Relaxed surfaces of MnMgF5 (C2/c)

Miller indices refer to the conventional cell with roughly a = 7.3 Å, b = 7.2 Å, c = 7.4 Å, beta = 123.0°. A slab's termination, or an adsorbate's site, needn't be the most stable one. Unless it was free, the lattice is the bulk crystal's, which may come from another functional.

A (001) slab (40 F, 8 Mg and 8 Mn atoms), relaxed in r2SCAN+rVV10 with the first 22 atoms held:
56
Lattice="5.1971 0 0 0.1936 10.3924 0 0 0 26.6774" pbc="T T F"
F 3.718 1.011 11.477
F 3.815 6.207 11.477
Mn 0 0 11.794
Mg 2.647 2.598 11.794
Mn 0.097 5.196 11.794
Mg 2.744 7.794 11.794
F 1.576 4.185 12.111
F 1.672 9.382 12.111
F 4.152 3.792 12.795
F 4.249 8.989 12.795
F 0.149 1.015 13.339
F 0.246 6.211 13.339
F 2.592 2.261 13.882
F 2.689 7.457 13.882
F 2.247 4.844 14.566
F 2.344 10.04 14.566
Mn 1.167 1.146 14.883
Mg 3.814 3.744 14.883
Mn 1.264 6.342 14.883
Mg 3.911 8.94 14.883
F 0.184 2.643 15.201
F 0.281 7.839 15.201
F 4.997 10.025 7.357
F 2.592 2.818 7.545
F 5.218 5.069 7.601
Mn 3.932 3.918 8.315
F 5.131 2.528 8.368
F 5.202 7.664 8.423
F 2.754 5.354 8.481
Mn 4.122 9.203 8.623
F 2.636 0.168 8.689
Mg 1.681 1.823 8.962
Mg 1.01 6.116 8.962
F 2.97 3.115 9.945
F 3.141 8.3 9.911
F 5.273 4.633 9.994
F 0.204 9.8 10.051
F 1.301 6.714 10.842
F 1.186 1.627 10.876
F 4.78 0.003 15.835
F 4.843 5.156 15.801
F 1.867 6.313 16.633
F 1.702 1.169 16.682
F 3.351 3.366 16.731
F 3.334 8.602 16.759
Mg 0.195 0.26 17.71
Mg 4.59 4.71 17.726
F 1.043 3.662 18.091
Mn 2.485 7.595 18.066
F 1.151 8.938 18.106
F 4.01 6.502 18.191
Mn 2.438 2.477 18.334
F 3.79 1.206 18.353
F 1.236 1.246 19.071
F 3.572 3.791 19.12
F 1.681 6.714 19.336

A (001) slab (60 F, 12 Mg and 12 Mn atoms), relaxed in r2SCAN+rVV10 with the first 34 atoms held:
84
Lattice="5.1971 0 0 0.1936 10.3924 0 0 0 32.8561" pbc="T T F"
F 4.152 3.792 12.795
F 4.249 8.989 12.795
F 0.149 1.015 13.339
F 0.246 6.211 13.339
F 2.592 2.261 13.882
F 2.689 7.457 13.882
F 2.247 4.844 14.566
F 2.344 10.04 14.566
Mn 1.167 1.146 14.883
Mg 3.814 3.744 14.883
Mn 1.264 6.342 14.883
Mg 3.911 8.94 14.883
F 0.184 2.643 15.201
F 0.281 7.839 15.201
F 4.939 0.03 15.884
F 5.036 5.226 15.884
F 2.185 1.276 16.428
F 2.282 6.472 16.428
F 3.476 3.695 16.972
F 3.573 8.891 16.972
F 0.855 3.302 17.655
F 0.952 8.498 17.655
Mn 2.334 2.291 17.973
Mg 4.981 4.889 17.973
Mn 2.431 7.487 17.973
Mg 5.078 10.085 17.973
F 3.813 1.28 18.29
F 3.91 6.476 18.29
F 1.193 0.887 18.974
F 1.289 6.083 18.974
F 2.483 3.306 19.517
F 2.58 8.503 19.517
F 4.926 4.552 20.061
F 5.023 9.748 20.061
F 4.799 9.921 7.152
F 5.199 5.08 7.623
F 2.573 2.809 7.654
F 5.128 2.525 8.433
Mn 3.926 3.912 8.359
F 2.751 5.358 8.511
F 5.268 7.728 8.456
Mn 4.141 9.241 8.607
F 2.643 0.187 8.73
Mg 1.009 6.128 8.964
Mg 1.677 1.828 9.102
F 0.285 10.134 9.85
F 5.278 4.646 9.988
F 2.99 3.143 10.05
F 3.35 8.427 10.078
F 1.308 6.756 10.84
F 1.182 1.718 11.022
F 3.653 1.008 11.463
F 3.768 6.182 11.459
Mn 5.164 0.043 11.69
Mn 5.259 5.21 11.769
Mg 2.7 2.673 11.948
Mg 2.791 7.849 11.871
F 1.602 9.389 12.004
F 1.548 4.25 12.109
F 4.478 2.007 20.776
F 4.502 7.158 20.814
Mg 0.866 5.985 20.911
Mg 0.795 0.788 20.981
Mn 3.489 3.483 21.091
Mn 3.538 8.648 21.16
F 2.532 4.989 21.367
F 2.619 10.187 21.421
F 1.874 7.451 21.853
F 1.883 2.3 22.009
F 0.148 0.386 22.801
F 0.461 5.609 22.81
F 3.998 3.47 22.886
F 3.955 8.533 22.969
Mg 1.689 6.969 23.771
Mg 2.494 2.55 23.892
F 3.341 5.945 24.211
Mn 4.799 9.883 24.249
F 3.273 0.839 24.285
F 1.108 8.76 24.267
F 0.892 3.495 24.529
Mn 4.74 4.77 24.486
F 3.532 3.548 25.249
F 0.676 6.099 25.203
F 4.147 9.149 25.68
